Relaxed surfaces of KPtGa6 (P4/mmm)

Miller indices refer to the conventional cell with roughly a = 4.4 Å, c = 8.4 Å. A slab's termination, or an adsorbate's site, needn't be the most stable one. Unless it was free, the lattice is the bulk crystal's, which may come from another functional.

A (100) slab with Ga10K2 beyond the crystal's formula (Ga16K3Pt), relaxed in r2SCAN:
20
Lattice="4.3779 0 0 0 8.2558 0 0 0 24.3159" pbc="T T F"
K 0 0 7.334
Ga 0 4.128 7.675
Ga 2.189 2.732 7.762
Ga 2.189 5.524 7.762
Ga 2.189 1.262 9.893
Ga 2.189 6.994 9.893
Ga 0 2.735 10.01
Ga 0 5.521 10.01
K 0 0 12.158
Ga 2.189 2.754 12.158
Pt 0 4.128 12.158
Ga 2.189 5.502 12.158
Ga 0 2.735 14.306
Ga 0 5.521 14.306
Ga 2.189 1.262 14.423
Ga 2.189 6.994 14.423
Ga 2.189 2.732 16.554
Ga 0 4.128 16.641
Ga 2.189 5.524 16.554
K 0 0 16.982

A (100) slab with Ga6K2 beyond the crystal's formula (Ga30K6Pt4), relaxed in r2SCAN:
40
Lattice="8.2558 0 0 0 8.7559 0 0 0 24.3159" pbc="T T F"
K 0 0 7.331
K 0 4.378 7.333
Ga 4.128 0 7.668
Ga 2.773 2.249 7.776
Ga 5.483 2.249 7.776
Ga 2.773 6.507 7.776
Ga 5.483 6.507 7.776
Pt 4.128 4.378 7.931
Ga 1.253 2.171 9.878
Ga 7.003 2.171 9.878
Ga 1.253 6.585 9.878
Ga 7.003 6.585 9.878
Ga 2.756 0 9.984
Ga 5.5 0 9.984
Ga 2.723 4.378 10.017
Ga 5.533 4.378 10.017
K 0 0 12.158
Pt 4.128 0 12.158
Ga 2.745 2.197 12.158
Ga 5.511 2.197 12.158
K 0 4.378 12.158
Pt 4.128 4.378 12.158
Ga 2.745 6.559 12.158
Ga 5.511 6.559 12.158
Ga 2.756 0 14.331
Ga 5.5 0 14.331
Ga 2.723 4.378 14.299
Ga 5.533 4.378 14.299
Ga 1.253 2.171 14.438
Ga 7.003 2.171 14.438
Ga 1.253 6.585 14.438
Ga 7.003 6.585 14.438
Pt 4.128 4.378 16.385
Ga 2.773 2.249 16.54
Ga 5.483 2.249 16.54
Ga 2.773 6.507 16.54
Ga 5.483 6.507 16.54
Ga 4.128 0 16.648
K 0 0 16.984
K 0 4.378 16.983

A (100) slab with Ga4K2 beyond the crystal's formula (Ga16K4Pt2), relaxed in r2SCAN:
22
Lattice="4.3779 0 0 0 8.2558 0 0 0 28.6938" pbc="T T F"
K 0 0 7.743
Ga 2.189 1.348 9.904
Ga 0 2.776 9.942
Ga 0 5.479 9.942
Ga 2.189 6.908 9.904
K 0 0 12.139
Ga 2.189 2.738 12.163
Pt 0 4.128 12.159
Ga 2.189 5.518 12.163
Ga 2.189 1.261 14.347
Ga 0 2.747 14.347
Ga 0 5.509 14.347
Ga 2.189 6.995 14.347
Ga 2.189 2.738 16.531
Pt 0 4.128 16.535
Ga 2.189 5.518 16.531
K 0 0 16.555
Ga 2.189 1.348 18.79
Ga 0 2.776 18.752
Ga 0 5.479 18.752
Ga 2.189 6.908 18.79
K 0 0 20.951

A (100) slab with K2 beyond the crystal's formula (Ga36K8Pt6), relaxed in r2SCAN:
50
Lattice="4.3779 0 0 0 16.5117 0 0 0 28.6938" pbc="T T F"
K 0 0.062 7.557
K 0 8.194 7.557
Ga 2.189 2.817 7.93
Ga 2.189 5.439 7.93
Pt 0 4.128 8.031
Ga 2.189 1.118 9.899
Ga 2.189 7.138 9.899
Ga 2.189 9.721 9.855
Ga 0 11.079 9.872
Ga 0 13.688 9.872
Ga 2.189 15.046 9.855
Ga 0 2.663 10.071
Ga 0 5.593 10.071
Ga 2.189 2.729 12.127
Ga 2.189 5.527 12.127
K 0 8.322 12.133
Pt 0 12.384 12.145
K 0 16.445 12.133
Pt 0 4.128 12.177
Ga 2.189 11.001 12.151
Ga 2.189 13.766 12.151
Ga 2.189 1.27 14.314
Ga 2.189 6.986 14.314
Ga 0 11.008 14.334
Ga 0 13.76 14.334
Ga 0 2.752 14.359
Ga 0 5.504 14.359
Ga 2.189 9.526 14.38
Ga 2.189 15.242 14.38
Ga 2.189 2.746 16.543
Pt 0 4.128 16.549
Ga 2.189 5.51 16.543
Pt 0 12.384 16.517
K 0 0.066 16.561
K 0 8.19 16.561
Ga 2.189 10.985 16.567
Ga 2.189 13.782 16.567
Ga 0 10.918 18.623
Ga 0 13.849 18.623
Ga 2.189 1.465 18.839
Ga 0 2.823 18.822
Ga 0 5.433 18.822
Ga 2.189 6.79 18.839
Ga 2.189 9.373 18.795
Ga 2.189 15.394 18.795
Pt 0 12.384 20.663
Ga 2.189 11.073 20.764
Ga 2.189 13.695 20.764
K 0 8.317 21.137
K 0 16.45 21.137

A (100) slab with Ga10K4 beyond the crystal's formula (Ga34K8Pt4), relaxed in r2SCAN:
46
Lattice="8.2558 0 0 0 8.7559 0 0 0 28.6938" pbc="T T F"
K 0.002 4.405 7.68
K 0.002 8.729 7.68
Ga 4.136 6.567 8.232
Ga 1.377 2.189 9.873
Ga 6.882 2.189 9.872
Ga 2.811 4.402 9.865
Ga 5.447 4.401 9.866
Ga 1.376 6.567 9.911
Ga 6.883 6.567 9.91
Ga 2.811 8.732 9.865
Ga 5.447 8.732 9.866
K 0.001 0.009 12.106
Pt 4.129 0.013 12.142
Ga 2.731 2.189 12.148
Ga 5.526 2.189 12.146
K 0.001 4.369 12.106
Pt 4.129 4.365 12.142
Ga 2.722 6.567 12.166
Ga 5.535 6.567 12.165
Ga 2.771 0 14.347
Ga 5.484 0 14.347
Ga 1.273 2.189 14.347
Ga 6.983 2.189 14.347
Ga 2.771 4.378 14.347
Ga 5.484 4.378 14.347
Ga 1.273 6.567 14.347
Ga 6.983 6.567 14.346
Ga 2.721 2.189 16.529
Ga 5.534 2.189 16.527
Ga 2.729 6.567 16.548
Ga 5.525 6.567 16.546
K -0.001 4.387 16.588
Pt 4.127 4.391 16.552
K -0.001 8.747 16.588
Pt 4.127 8.743 16.552
Ga 2.808 0.024 18.828
Ga 5.445 0.024 18.829
Ga 1.373 2.189 18.784
Ga 6.88 2.189 18.783
Ga 2.808 4.354 18.828
Ga 5.445 4.354 18.829
Ga 1.374 6.567 18.821
Ga 6.879 6.567 18.821
Ga 4.119 2.189 20.462
K 8.254 0.027 21.013
K 8.254 4.351 21.013

A (100) slab with Ga2KPt beyond the crystal's formula (Ga14K3Pt3), relaxed in r2SCAN:
20
Lattice="4.3779 0 0 0 8.2558 0 0 0 24.3159" pbc="T T F"
K 0 0 7.364
Ga 2.189 2.805 7.807
Ga 2.189 5.451 7.807
Pt 0 4.128 7.904
Ga 2.189 1.253 9.887
Ga 2.189 7.002 9.887
Ga 0 2.723 9.993
Ga 0 5.532 9.993
K 0 0 12.158
Ga 2.189 2.736 12.158
Pt 0 4.128 12.158
Ga 2.189 5.519 12.158
Ga 0 2.723 14.323
Ga 0 5.532 14.323
Ga 2.189 1.253 14.429
Ga 2.189 7.002 14.429
Pt 0 4.128 16.412
Ga 2.189 2.805 16.509
Ga 2.189 5.451 16.509
K 0 0 16.952
